Relaxed surfaces of Nd7S2SeTe2B8C8 (P1)

Miller indices refer to the conventional cell with roughly a = 5.4 Å, b = 5.4 Å, c = 29.2 Å, alpha = 87.3°, beta = 87.3°, gamma = 89.8°. A slab's termination, or an adsorbate's site, needn't be the most stable one. Unless it was free, the lattice is the bulk crystal's, which may come from another functional.

A (001) slab (16 B, 16 C, 14 Nd, 4 S, 2 Se and 4 Te atoms), relaxed in r2SCAN+rVV10 with the first 32 atoms held:
56
Lattice="5.4218 0 0 -0.013 5.4218 0 0 0 42.0486" pbc="T T F"
Nd 2.711 0 13.19
Nd -0.006 2.71 13.19
B 0.744 0.745 15.106
C 4.549 0.87 15.116
C 1.837 1.841 15.11
B 3.453 1.964 15.099
B 1.956 3.457 15.099
C 3.572 3.58 15.11
C 0.86 4.551 15.116
B 4.665 4.676 15.106
Nd 2.711 0 17.011
Nd -0.006 2.71 17.011
Te 2.704 2.71 18.734
Te -0.013 5.421 18.739
Nd 1.352 1.355 21.394
Nd 4.058 4.065 21.393
S 4.063 1.355 22.083
S 1.347 4.065 22.083
S 1.352 1.354 24.26
S 4.058 4.066 24.259
Nd 4.063 1.355 25.18
Nd 1.347 4.065 25.18
C 0.484 0.484 27.298
B 2.104 0.606 27.296
B 0.602 2.104 27.296
C 2.221 2.225 27.298
C 4.93 3.195 27.297
B 3.311 3.317 27.296
B 4.804 4.814 27.296
C 3.184 4.937 27.298
Nd 4.064 1.355 29.191
Nd 1.346 4.066 29.191
Te 2.705 2.71 7.717
Te -0.013 5.421 7.718
Nd -0.006 2.71 9.26
Nd 2.698 5.421 9.26
B 0.744 0.746 11.324
C 4.548 0.872 11.33
C 1.835 1.839 11.332
B 3.453 1.963 11.324
B 1.956 3.457 11.324
C 3.574 3.582 11.332
C 0.862 4.549 11.33
B 4.665 4.675 11.323
C 0.482 0.482 31.055
B 2.102 0.607 31.064
B 0.604 2.102 31.064
C 2.223 2.227 31.055
C 4.932 3.193 31.056
B 3.312 3.319 31.065
B 4.802 4.813 31.065
C 3.182 4.939 31.056
Nd 4.064 1.355 33.178
Nd 1.347 4.066 33.178
Se 1.353 1.355 34.355
Se 4.057 4.066 34.355

A (112) slab (48 B, 48 C, 42 Nd, 12 S, 6 Se and 12 Te atoms), relaxed in r2SCAN+rVV10 with the first 62 atoms held:
168
Lattice="7.6584 0 0 -0.0001 29.5923 0 0 0 26.7137" pbc="T T F"
S 1.916 0.944 11.316
S 5.743 0.945 11.315
C 1.915 7.839 11.423
C 0 17.343 11.352
B 3.829 17.304 11.525
B 5.744 7.818 11.598
Nd 1.914 23.054 11.787
Nd 5.743 23.054 11.787
B 0.857 3.924 11.906
B 2.972 3.923 11.906
C 4.514 3.925 11.906
C 6.974 3.925 11.906
Te 0 13.607 11.87
Te 3.829 13.606 11.87
C 0 21.061 12.092
B 3.829 21.01 12.261
B 0.858 7.612 12.638
B 2.971 7.613 12.638
C 4.512 7.598 12.635
C 6.975 7.598 12.635
B 1.054 17.097 12.562
C 2.598 17.105 12.564
C 5.06 17.105 12.564
B 6.604 17.097 12.563
S 0 28.029 12.773
S 3.829 28.028 12.775
B 5.744 3.717 12.946
C 1.915 3.685 13.116
Se 1.915 10.782 13.267
Se 5.743 10.782 13.266
B 1.053 20.812 13.299
C 2.6 20.815 13.3
C 5.058 20.816 13.3
B 6.605 20.812 13.299
Nd -0.001 1.474 13.376
Nd 3.83 1.474 13.378
B 3.829 16.893 13.6
B 5.744 7.406 13.677
C 1.915 7.359 13.846
C 0 16.862 13.775
Nd 1.914 14.72 14.048
Nd 5.743 14.72 14.048
Te 0 24.375 14.006
Te 3.829 24.371 14.005
Nd 0 5.409 14.157
Nd 3.829 5.409 14.157
B 3.829 20.599 14.335
C 5.744 3.418 14.462
C 0 20.582 14.51
Nd 1.914 26.979 14.523
Nd 5.744 26.979 14.523
B 1.915 3.383 14.631
Nd 1.914 18.559 14.809
Nd 5.743 18.559 14.809
Nd 3.83 9.322 14.934
Nd 7.657 9.322 14.933
S 1.913 0.198 15.08
S 5.745 0.198 15.081
C 3.829 16.596 15.117
C 5.744 7.092 15.189
B 0 16.557 15.29
B 1.915 7.072 15.363
Te 3.831 16.298 7.425
Te 7.647 14.961 7.671
Nd 1.972 23.472 8.012
Nd 5.685 23.472 8.012
B 7.653 17.134 8.21
C 0.607 4.362 8.44
C 3.223 4.36 8.44
Se 5.745 10.218 8.358
C 3.829 22.054 8.421
B 4.554 4.376 8.488
B 6.933 4.377 8.488
B 1.917 9.412 8.702
B 0 22.002 8.82
S 0 29.061 8.797
S 3.829 29.054 8.796
B 2.687 17.567 8.92
B 4.967 17.574 8.919
C 1.229 17.753 8.908
C 6.425 17.762 8.911
B 1.915 4.3 9.121
C 0.682 8.547 9.059
C 3.15 8.546 9.059
B 4.613 8.687 9.143
B 6.876 8.687 9.143
Se 1.914 11.378 9.163
C 5.744 4.264 9.33
B 2.819 21.564 9.54
B 4.838 21.564 9.54
C 1.271 21.58 9.616
C 6.387 21.581 9.616
Nd 0.028 2.17 9.722
Nd 3.802 2.167 9.72
B 1.915 8.087 9.929
B 7.657 17.787 9.894
C 3.827 17.628 10.009
Te 0 25.158 9.967
Te 3.829 25.153 9.977
C 5.745 8.122 10.093
Nd 1.88 15.428 10.178
Nd 5.782 15.461 10.208
Nd 0.034 6.138 10.281
Nd 3.796 6.137 10.281
Nd 1.912 27.946 10.429
Nd 5.746 27.948 10.433
B 0 21.318 10.569
C 1.915 4.121 10.712
C 3.829 21.276 10.753
B 5.744 4.096 10.901
Nd 1.919 19.325 11.001
Nd 5.738 19.33 11.002
Nd 0.045 10.166 11.155
Nd 3.786 10.167 11.157
C 0.662 3.177 15.604
C 3.169 3.178 15.606
B 4.686 3.159 15.603
B 6.803 3.16 15.603
Te 3.822 12.838 15.774
Te 0.005 12.88 15.822
C 3.829 20.431 15.848
Nd 1.914 22.397 15.874
Nd 5.743 22.397 15.87
B 7.658 20.323 16.032
C 0.659 6.811 16.336
C 3.169 6.811 16.336
B 2.803 16.331 16.316
B 4.855 16.329 16.316
C 1.254 16.37 16.281
C 6.404 16.369 16.28
B 4.721 6.783 16.381
B 6.766 6.783 16.381
S 0.002 27.189 16.546
S 3.827 27.184 16.545
B 1.914 2.879 16.611
C 5.748 2.923 16.848
C 1.263 20.019 17.001
B 2.808 19.966 17.043
B 4.849 19.965 17.042
C 6.393 20.019 17
B 1.914 6.54 17.346
Se 1.913 9.93 17.349
Se 5.746 10 17.337
B 7.655 16.154 17.316
Nd 0.051 0.535 17.389
Nd 3.776 0.536 17.394
C 3.829 15.994 17.544
C 5.743 6.611 17.63
B 7.657 19.438 17.688
Nd 1.888 14.279 17.858
Nd 5.77 14.262 17.856
Nd 0.133 4.43 17.989
Nd 3.69 4.43 17.998
C 3.828 19.342 18.039
C 1.913 2.636 18.082
Te 3.836 23.692 18.12
Te 7.65 23.699 18.102
B 5.732 2.701 18.252
Nd 1.915 26.27 18.28
Nd 5.743 26.32 18.293
Nd 0.018 8.037 18.535
Nd 3.81 8.038 18.533
Nd 1.926 17.876 18.481
Nd 5.729 17.87 18.481
C 7.651 15.643 18.732
C 1.914 6.319 18.835
S 5.744 28.911 19.032
S 1.914 28.839 19.076
